Relaxed surfaces of Na2Ir6Li6As7 (P-6)

Miller indices refer to the conventional cell with roughly a = 10.0 Å, c = 3.9 Å. A slab's termination, or an adsorbate's site, needn't be the most stable one. Unless it was free, the lattice is the bulk crystal's, which may come from another functional.

A (10-11) slab (21 As, 18 Ir, 18 Li and 6 Na atoms), relaxed in r2SCAN+rVV10 with the first 24 atoms held:
63
Lattice="9.8542 0 0 4.9271 9.3828 0 0 0 25.3007" pbc="T T F"
Na 9.854 3.242 10.796
Li 6.612 7.41 11.036
Li 13.206 7.582 10.957
As 5.676 2.574 11.102
Ir 3.27 2.431 11.167
Li 10.756 6.291 11.547
Ir 7.447 1.072 11.788
As 8.358 5.731 11.803
As 2.725 0.285 12.148
Ir 0.292 0.229 12.173
Li 4.818 4.928 12.17
As 2.346 4.392 12.415
As 11.307 8.488 12.687
Li 7.272 3.643 12.757
Ir 8.991 7.844 12.981
As 4.927 7.45 13.161
Li 1.681 2.223 13.406
As 9.004 2.034 13.492
Ir 12.577 6.599 13.55
Na 4.927 1.465 13.752
Ir 6.84 6.14 13.76
Na 9.854 4.863 14.344
Li 13.206 9.203 14.504
Li 6.612 9.031 14.583
Li 13.303 6.727 7.449
As 5.743 0.567 7.461
Li 6.647 5.958 7.558
Ir 3.499 0.828 7.879
Li 10.672 4.479 7.912
As 8.226 4.225 8.244
As 7.669 8.068 8.46
Li 4.887 3.211 8.616
Ir 12.347 8.794 8.601
Ir 5.247 7.993 8.83
As 2.445 2.712 8.877
As 11.212 6.771 8.993
Li 7.317 2.03 9.108
Ir 8.92 6.23 9.433
As 4.893 5.791 9.525
Li 1.716 0.598 9.878
Ir 2.691 4.946 9.874
As 9.069 0.472 9.961
Ir 6.781 4.492 10.179
Na 9.848 9.191 10.231
As 5.664 4.252 14.743
Ir 3.258 4.119 14.816
Li 10.763 7.972 15.032
As 8.397 7.327 15.293
Ir 7.382 2.727 15.4
Ir 10.16 1.865 15.708
Li 4.896 6.751 15.701
As 2.705 2.005 15.873
As 12.271 6.105 15.964
Ir 4.076 0.127 16.325
As 6.358 0.758 16.408
Li 7.308 5.393 16.503
Ir 12.656 8.265 16.814
Li 11.381 3.934 16.993
Ir 6.919 8.056 16.992
As 8.912 3.402 17.07
As 4.93 9.249 17.074
Na 4.945 3.071 17.408
Na 9.961 7.373 18.128

A (21-30) slab (28 As, 24 Ir, 24 Li and 8 Na atoms), relaxed in r2SCAN+rVV10 with the first 35 atoms held:
84
Lattice="3.8999 0 0 0 26.0717 0 0 0 29.0606" pbc="T T F"
Ir 0 4.393 11.974
Li 1.95 18.418 12.246
Na 1.95 1.862 12.366
As 1.95 15.95 12.449
Ir 0 14.371 12.528
As 0 25.72 12.702
Li 1.95 12.316 12.773
Li 1.95 21.198 12.785
As 1.95 9.788 13.026
Na 0 7.449 13.441
Ir 0 23.401 13.441
As 0 19.438 13.506
Ir 0 17.018 13.595
Li 1.95 4.861 13.861
As 0 3.261 14.114
Li 1.95 25.139 14.215
Ir 0 10.647 14.353
As 0 13.036 14.516
Ir 0 0.936 14.753
Li 1.95 14.905 14.764
As 1.95 22.68 14.848
Ir 0 21.154 15.2
Li 1.95 9.107 15.472
Na 1.95 18.623 15.591
As 1.95 6.639 15.674
Ir 0 5.06 15.754
As 0 16.409 15.928
Li 1.95 3.005 15.999
Li 1.95 11.886 16.011
As 1.95 0.477 16.251
As 0 10.127 16.731
Ir 0 14.089 16.666
Na 0 24.209 16.666
Ir 0 7.707 16.821
Li 1.95 21.622 17.087
Li 1.95 23.462 7.313
As 0 21.88 7.795
As 0 5.561 8.035
Ir 0 3.256 8.212
Li 1.95 7.468 8.327
Ir 0 19.686 8.528
Li 1.95 1.639 8.696
As 1.95 25.261 9.124
Na 1.95 11.102 9.221
Ir 0 23.692 9.349
As 0 8.956 9.402
Li 1.95 4.461 9.513
Li 1.95 21.512 9.615
As 1.95 18.848 9.656
Ir 0 6.609 10.172
Ir 0 0.269 10.349
Na 0 16.755 10.273
As 0 2.632 10.391
Li 1.95 14.05 10.688
Li 1.95 8.399 10.902
As 0 12.528 10.92
Ir 0 19.972 11.164
As 0 22.337 11.316
Li 1.95 24.275 11.495
As 1.95 5.942 11.594
Ir 0 10.173 11.564
As 0 20.015 17.344
Ir 0 1.378 17.544
Li 1.95 15.761 17.456
As 0 3.757 17.752
Li 1.95 5.68 18.039
Ir 0 17.713 17.993
Ir 0 11.895 18.231
As 1.95 13.288 18.32
Li 1.95 25.713 18.608
Ir 0 21.894 18.778
Na 1.95 9.449 18.999
As 0 7.102 19.204
Li 1.95 2.587 19.255
As 1.95 17.365 19.374
Li 1.95 19.973 19.431
As 1.95 23.093 19.534
Na 0 15.043 19.847
Ir 0 24.453 19.8
As 0 0.737 19.877
Ir 0 4.762 19.904
Li 1.95 6.489 20.773
Ir 0 2.551 21.348
As 1.95 3.99 21.496

A (11-20) slab (21 As, 18 Ir, 18 Li and 6 Na atoms), relaxed in r2SCAN+rVV10 with the first 23 atoms held:
63
Lattice="3.8999 0 0 0 17.0679 0 0 0 29.1439" pbc="T T F"
Ir 0 11.847 11.88
As 0 0.734 12.337
Li 1.95 6.072 12.49
As 0 4.548 13.041
Li 1.95 10.546 13.269
Li 1.95 13.377 13.273
Ir 0 15.664 13.5
Li 1.95 0.45 13.933
As 1.95 8.16 13.934
Ir 0 2.386 14.108
Ir 0 6.625 14.311
As 0 11.785 14.313
Li 1.95 4.653 14.94
Ir 0 9.426 14.858
As 1.95 15.223 15.019
As 1.95 2.219 15.665
Ir 0 13.79 15.652
Li 1.95 7.572 16.406
Na 0 0 16.515
As 0 5.689 16.515
Na 1.95 11.379 16.515
Ir 0 3.313 16.807
As 0 9.268 17.264
As 0 9.27 7.346
Li 1.95 14.502 7.432
As 0 13.011 8.181
Li 1.95 1.985 8.367
Li 1.95 4.751 8.562
Li 1.95 9.174 8.899
As 1.95 16.635 8.916
Ir 0 7.603 9.039
Ir 0 10.849 9.147
As 0 3.208 9.386
Ir 0 15.103 9.397
Ir 0 0.845 9.929
Li 1.95 13.186 9.99
As 1.95 6.695 10.072
Ir 0 5.289 10.679
As 1.95 10.798 10.752
Li 1.95 16.139 11.427
Na 1.95 2.849 11.557
As 0 14.221 11.596
Na 0 8.633 11.691
Li 1.95 14.61 17.454
As 0 13.066 17.983
Li 1.95 1.938 18.152
Li 1.95 4.884 18.237
Ir 0 7.164 18.403
Li 1.95 8.898 18.927
As 1.95 16.646 18.949
Ir 0 10.859 19.027
As 0 3.152 19.207
Ir 0 15.102 19.393
Ir 0 0.818 19.682
Li 1.95 13.007 19.861
As 1.95 6.568 20.223
Ir 0 5.192 20.343
As 1.95 10.562 20.816
Na 1.95 2.853 21.425
Li 1.95 15.892 21.365
As 0 14.036 21.502
Na 0 8.369 21.606
Ir 0 11.744 21.56

A (31-40) slab (35 As, 30 Ir, 30 Li and 10 Na atoms), relaxed in r2SCAN+rVV10 with the first 55 atoms held:
105
Lattice="3.8999 0 0 0 35.5297 0 0 0 29.4665" pbc="T T F"
As 1.95 24.954 11.744
As 1.95 18.766 11.759
Li 1.95 27.431 11.766
Li 1.95 7.981 11.971
Na 0 16.398 11.96
Li 1.95 13.783 12.144
As 0 12.166 12.251
As 1.95 5.475 12.377
Ir 0 3.923 12.589
Li 1.95 30.15 12.555
Na 1.95 1.367 12.749
Ir 0 9.793 12.676
As 0 34.661 12.884
Ir 0 25.914 12.983
As 0 28.332 13.113
Ir 0 19.5 13.159
Ir 0 32.284 13.408
As 0 21.864 13.538
Ir 0 13.809 14.047
Li 1.95 23.703 13.955
As 1.95 9.2 14.126
Li 1.95 11.74 14.104
As 1.95 15.389 14.111
Li 1.95 17.865 14.133
Na 0 6.833 14.327
Li 1.95 33.945 14.337
Li 1.95 4.218 14.511
As 0 2.6 14.618
As 1.95 31.439 14.744
Li 1.95 20.584 14.922
Ir 0 0.227 15.043
Ir 0 29.887 14.956
Na 1.95 27.331 15.116
Ir 0 16.348 15.349
As 0 25.095 15.25
Ir 0 9.934 15.526
As 0 18.766 15.48
Ir 0 22.718 15.775
As 0 12.299 15.905
Li 1.95 14.138 16.322
Ir 0 4.243 16.414
Li 1.95 2.175 16.471
As 1.95 5.823 16.478
Li 1.95 8.299 16.5
As 1.95 35.164 16.493
Li 1.95 24.38 16.704
Na 0 32.797 16.694
Li 1.95 30.182 16.878
As 0 28.564 16.985
As 1.95 21.873 17.111
Li 1.95 11.018 17.289
Ir 0 20.321 17.323
Ir 0 26.191 17.41
Na 1.95 17.765 17.483
As 0 15.53 17.617
Li 1.95 32.911 7.307
As 0 31.29 7.645
Ir 0 29.04 8.179
Ir 0 3.143 8.74
As 0 5.454 8.787
Li 1.95 1.485 9.072
As 1.95 28.108 9.231
Li 1.95 7.317 9.27
As 1.95 34.535 9.278
Li 1.95 30.762 9.426
Ir 0 32.951 9.357
Li 1.95 23.271 9.746
Na 0 25.988 9.669
As 0 21.737 9.925
Li 1.95 4.219 10.151
Na 1.95 10.861 10.437
As 0 8.698 10.471
Ir 0 19.507 10.527
Ir 0 35.494 10.596
As 0 2.313 10.849
Ir 0 29.081 10.832
Ir 0 6.293 11.016
As 0 31.423 11.194
Li 1.95 33.334 11.549
Li 1.95 21.328 11.749
Ir 0 23.387 11.675
Ir 0 6.744 17.738
As 0 9.144 17.837
Ir 0 0.412 17.861
Ir 0 13.18 18.116
As 0 2.764 18.287
Ir 0 30.298 18.589
Li 1.95 4.652 18.754
As 1.95 25.742 18.764
Li 1.95 34.11 18.764
Na 0 23.352 18.986
Li 1.95 28.336 19.068
Li 1.95 14.806 19.16
Ir 0 10.818 19.439
As 1.95 31.419 19.457
As 1.95 12.229 19.628
Li 1.95 1.456 19.675
Ir 0 32.749 19.843
As 0 5.949 20.059
Na 1.95 8.322 20.07
As 0 35.088 20.123
Ir 0 3.556 20.528
Li 1.95 5.193 21.565
Ir 0 1.219 21.763
As 1.95 2.637 22.039
